Relaxed crystal structures

CsNiBr3 (P63/mmc), relaxed in PBE:
{"group": "P6_3/mmc", "cell": {"a": 7.703, "c": 6.347}, "sites": [["Cs", "2c", "1/3", "2/3", 0.25], ["Ni", "2a", 0, 0, 0], ["Br", "6h", 0.8486, 0.6972, 0.25]]}

Cs2CrBr4 (Cmce), relaxed in PBE:
{"group": "Cmce", "cell": {"a": 17.51, "b": 7.831, "c": 7.831}, "sites": [["Cr", "4a", 0, 0, 0], ["Cs", "8d", 0.3603, 0, 0], ["Br", "8d", 0.1477, 0, 0], ["Br", "8f", 0, 0.2327, 0.2327]]}

Cs2MnVBr6 (Fm-3m), relaxed in PBE:
{"group": "Fm-3m", "cell": {"a": 10.791}, "sites": [["Cs", "8c", 0.25, 0.25, 0.25], ["V", "4a", 0, 0, 0], ["Mn", "4b", 0.5, 0.5, 0.5], ["Br", "24e", 0.2488, 0, 0]]}

Cs2NaCrBr6 (Fm-3m), relaxed in PBE:
{"group": "Fm-3m", "cell": {"a": 11.05}, "sites": [["Cs", "8c", 0.25, 0.25, 0.25], ["Cr", "4a", 0, 0, 0], ["Na", "4b", 0.5, 0.5, 0.5], ["Br", "24e", 0.2298, 0, 0]]}

Cs2KCrBr6 (P21/c), relaxed in PBE:
{"group": "P2_1/n", "cell": {"a": 8.112, "b": 8.036, "c": 11.444, "beta": 89.85}, "sites": [["Cr", "2a", 0, 0, 0], ["K", "2d", 0, 0, 0.5], ["Cs", "4e", 0.9967, 0.5217, 0.249], ["Br", "4e", 0.039, 1.0016, 0.2199], ["Br", "4e", 0.7576, 0.803, 0.0222], ["Br", "4e", 0.1942, 0.7538, 0.9822]]}

CsCrBr4 (C2/c), relaxed in PBE:
{"group": "C2/c", "cell": {"a": 10.271, "b": 16.394, "c": 6.637, "beta": 98.06}, "sites": [["Cr", "4e", 0, 0.0579, 0.75], ["Cs", "4e", 0, 0.2732, 0.25], ["Br", "8f", 0.1348, 0.0524, 0.1028], ["Br", "8f", 0.1578, 0.1642, 0.669]]}

CsCrBr3 (C2/c), relaxed in PBE:
{"group": "C2/c", "cell": {"a": 7.874, "b": 13.285, "c": 6.617, "beta": 89.22}, "sites": [["Cr", "4a", 0, 0, 0], ["Cs", "4e", 0, 0.3389, 0.25], ["Br", "4e", 0, 0.8516, 0.25], ["Br", "8f", 0.2387, 0.0839, 0.2971]]}

CsNiCrBr6 (F-43m), relaxed in PBE:
{"group": "F-43m", "cell": {"a": 10.323}, "sites": [["Cs", "4c", 0.25, 0.25, 0.25], ["Cr", "4a", 0, 0, 0], ["Ni", "4b", 0.5, 0.5, 0.5], ["Br", "24f", 0.2492, 0, 0]]}

Cs3MnBr5 (I4/mcm), relaxed in PBE:
{"group": "I4/mcm", "cell": {"a": 9.895, "c": 15.635}, "sites": [["Cs", "4a", 0, 0, 0.25], ["Cs", "8h", 0.6636, 0.1636, 0], ["Mn", "4b", 0, 0.5, 0.25], ["Br", "4c", 0, 0, 0], ["Br", "16l", 0.1421, 0.6421, 0.1544]]}

CsCrBr2Cl2 (C2/c), relaxed in PBE:
{"group": "C2/c", "cell": {"a": 9.744, "b": 15.633, "c": 6.578, "beta": 99.23}, "sites": [["Cr", "4e", 0, 0.0619, 0.75], ["Cs", "4e", 0, 0.2776, 0.25], ["Br", "8f", 0.1447, 0.0543, 0.1082], ["Cl", "8f", 0.1519, 0.1655, 0.6685]]}

Cs2ReBr6 (Fm-3m), relaxed in PBE:
{"group": "Fm-3m", "cell": {"a": 11.087}, "sites": [["Cs", "8c", 0.25, 0.25, 0.25], ["Re", "4a", 0, 0, 0], ["Br", "24e", 0.2289, 0, 0]]}
